Relaxed surfaces of PdRuO4 (P2/m)

Miller indices refer to the conventional cell with roughly a = 4.5 Å, b = 3.1 Å, c = 4.6 Å, beta = 90.4°. A slab's termination, or an adsorbate's site, needn't be the most stable one. Unless it was free, the lattice is the bulk crystal's, which may come from another functional.

A (10-1) slab (24 O, 6 Pd and 6 Ru atoms), relaxed in RPBE:
36
Lattice="6.3518 0 0 0 6.4625 0 0 0 23.4173" pbc="T T F"
O 0 3.187 7.215
O 3.176 3.187 7.215
O 1.588 1.199 8.204
O 4.764 1.199 8.204
O 1.588 5.091 8.235
O 4.764 5.091 8.235
Pd 0 6.366 8.347
Pd 3.176 6.366 8.347
Ru 1.588 3.126 8.351
Ru 4.764 3.126 8.351
O 0 3.137 9.612
O 3.176 3.137 9.612
O 0 0.219 10.535
O 3.176 0.219 10.535
O 1.588 4.621 11.473
O 4.764 4.621 11.473
Ru 1.588 0.076 11.709
Ru 4.764 0.076 11.709
Pd 0 3.308 11.709
Pd 3.176 3.308 11.709
O 1.588 1.995 11.944
O 4.764 1.995 11.944
O 0 6.397 12.882
O 3.176 6.397 12.882
O 0 3.478 13.805
O 3.176 3.478 13.805
Pd 0 0.249 15.07
Pd 3.176 0.249 15.07
Ru 1.588 3.489 15.066
Ru 4.764 3.489 15.066
O 1.588 1.525 15.182
O 4.764 1.525 15.182
O 1.588 5.416 15.214
O 4.764 5.416 15.214
O 0 3.429 16.202
O 3.176 3.429 16.202

A (10-1) slab with O added as an adsorbate (25 O, 6 Pd and 6 Ru atoms), relaxed in RPBE with the first 22 atoms held:
37
Lattice="6.3518 0 0 0 6.4625 0 0 0 23.4173" pbc="T T F"
O 0 3.187 5.965
O 3.176 3.187 5.965
O 1.588 1.199 6.954
O 4.764 1.199 6.954
O 1.588 5.091 6.985
O 4.764 5.091 6.985
Ru 1.588 3.126 7.101
Ru 4.764 3.126 7.101
Pd 0 6.366 7.097
Pd 3.176 6.366 7.097
O 0 3.137 8.362
O 3.176 3.137 8.362
O 0 0.219 9.285
O 3.176 0.219 9.285
O 1.588 4.621 10.223
O 4.764 4.621 10.223
Ru 1.588 0.076 10.459
Ru 4.764 0.076 10.459
Pd 0 3.308 10.459
Pd 3.176 3.308 10.459
O 1.588 1.995 10.694
O 4.764 1.995 10.694
O 3.201 6.444 11.63
O 6.327 6.444 11.63
O 0.126 3.53 12.454
O 3.05 3.53 12.454
Ru 1.588 3.473 13.61
O 1.588 1.519 13.8
O 1.588 5.446 13.87
Pd 0.01 0.248 14.27
Pd 3.166 0.248 14.27
O 4.764 1.589 14.709
O 4.764 5.363 14.72
O 0.223 3.47 15.019
O 2.953 3.47 15.019
Ru 4.764 3.472 15.326
O 4.764 3.474 17.016

A (10-1) slab with O added as an adsorbate (25 O, 6 Pd and 6 Ru atoms), relaxed in RPBE with the first 22 atoms held:
37
Lattice="6.3518 0 0 0 6.4625 0 0 0 23.4173" pbc="T T F"
O 0 3.187 5.965
O 3.176 3.187 5.965
O 1.588 1.199 6.954
O 4.764 1.199 6.954
O 1.588 5.091 6.985
O 4.764 5.091 6.985
Ru 1.588 3.126 7.101
Ru 4.764 3.126 7.101
Pd 0 6.366 7.097
Pd 3.176 6.366 7.097
O 0 3.137 8.362
O 3.176 3.137 8.362
O 0 0.219 9.285
O 3.176 0.219 9.285
O 1.588 4.621 10.223
O 4.764 4.621 10.223
Ru 1.588 0.076 10.459
Ru 4.764 0.076 10.459
Pd 0 3.308 10.459
Pd 3.176 3.308 10.459
O 1.588 1.995 10.694
O 4.764 1.995 10.694
O 0 6.391 11.635
O 3.176 6.376 11.628
O 0.003 3.491 12.515
O 3.181 3.453 12.697
Pd 0.005 0.241 13.746
Pd 3.182 0.245 13.769
Ru 1.522 3.481 13.846
Ru 4.837 3.485 13.845
O 1.593 1.513 13.901
O 4.767 1.515 13.908
O 1.589 5.412 13.934
O 4.773 5.416 13.935
O 0.002 3.405 14.985
O 2.506 3.442 15.529
O 3.849 3.449 15.529

A (10-1) slab (24 O, 6 Pd and 6 Ru atoms), relaxed in RPBE with the first 22 atoms held:
36
Lattice="6.3518 0 0 0 6.4625 0 0 0 23.4173" pbc="T T F"
O 0 3.187 5.965
O 3.176 3.187 5.965
O 1.588 1.199 6.954
O 4.764 1.199 6.954
O 1.588 5.091 6.985
O 4.764 5.091 6.985
Ru 1.588 3.126 7.101
Ru 4.764 3.126 7.101
Pd 0 6.366 7.097
Pd 3.176 6.366 7.097
O 0 3.137 8.362
O 3.176 3.137 8.362
O 0 0.219 9.285
O 3.176 0.219 9.285
O 1.588 4.621 10.223
O 4.764 4.621 10.223
Ru 1.588 0.076 10.459
Ru 4.764 0.076 10.459
Pd 0 3.308 10.459
Pd 3.176 3.308 10.459
O 1.588 1.995 10.694
O 4.764 1.995 10.694
O 3.192 6.453 11.638
O 6.336 6.453 11.638
O 0.146 3.538 12.448
O 3.03 3.538 12.448
Ru 1.588 3.454 13.636
O 1.588 1.515 13.93
O 1.588 5.416 13.99
Pd 3.186 0.226 14.386
Pd 6.342 0.226 14.386
O 4.764 1.515 14.87
O 4.764 5.39 14.882
O 0.178 3.449 15.019
O 2.998 3.449 15.019
Ru 4.764 3.454 15.198

A (10-1) slab with Cl added as an adsorbate (1 Cl, 24 O, 6 Pd and 6 Ru atoms), relaxed in RPBE with the first 22 atoms held:
37
Lattice="6.3518 0 0 0 6.4625 0 0 0 23.4173" pbc="T T F"
O 0 3.187 5.965
O 3.176 3.187 5.965
O 1.588 1.199 6.954
O 4.764 1.199 6.954
O 1.588 5.091 6.985
O 4.764 5.091 6.985
Ru 1.588 3.126 7.101
Ru 4.764 3.126 7.101
Pd 0 6.366 7.097
Pd 3.176 6.366 7.097
O 0 3.137 8.362
O 3.176 3.137 8.362
O 0 0.219 9.285
O 3.176 0.219 9.285
O 1.588 4.621 10.223
O 4.764 4.621 10.223
Ru 1.588 0.076 10.459
Ru 4.764 0.076 10.459
Pd 0 3.308 10.459
Pd 3.176 3.308 10.459
O 1.588 1.995 10.694
O 4.764 1.995 10.694
O 0 6.377 11.604
O 3.176 6.455 11.712
O 0.002 3.501 12.516
O 3.177 3.477 12.526
O 1.559 1.48 13.727
O 4.797 1.48 13.728
Pd 0.002 0.172 13.792
Pd 3.177 0.163 13.804
Ru 1.576 3.396 13.792
Ru 4.781 3.396 13.79
O 1.561 5.332 13.88
O 4.795 5.331 13.878
O 3.178 3.385 14.883
O 0.003 3.378 14.953
Cl 3.179 0.294 16.113

A (10-1) slab with Cl added as an adsorbate (1 Cl, 24 O, 6 Pd and 6 Ru atoms), relaxed in RPBE with the first 22 atoms held:
37
Lattice="6.3518 0 0 0 6.4625 0 0 0 23.4173" pbc="T T F"
O 0 3.187 5.965
O 3.176 3.187 5.965
O 1.588 1.199 6.954
O 4.764 1.199 6.954
O 1.588 5.091 6.985
O 4.764 5.091 6.985
Ru 1.588 3.126 7.101
Ru 4.764 3.126 7.101
Pd 0 6.366 7.097
Pd 3.176 6.366 7.097
O 0 3.137 8.362
O 3.176 3.137 8.362
O 0 0.219 9.285
O 3.176 0.219 9.285
O 1.588 4.621 10.223
O 4.764 4.621 10.223
Ru 1.588 0.076 10.459
Ru 4.764 0.076 10.459
Pd 0 3.308 10.459
Pd 3.176 3.308 10.459
O 1.588 1.995 10.694
O 4.764 1.995 10.694
O 0 6.403 11.643
O 3.176 6.395 11.637
O 0 3.5 12.549
O 3.176 3.465 12.567
Pd 0 0.243 13.842
Pd 3.176 0.25 13.825
Ru 1.537 3.488 13.776
Ru 4.814 3.488 13.776
O 1.597 1.543 13.95
O 4.755 1.543 13.95
O 1.597 5.39 14.001
O 4.754 5.39 14.001
O 0 3.393 14.938
O 3.176 3.38 15.131
Cl 3.176 4.165 16.646
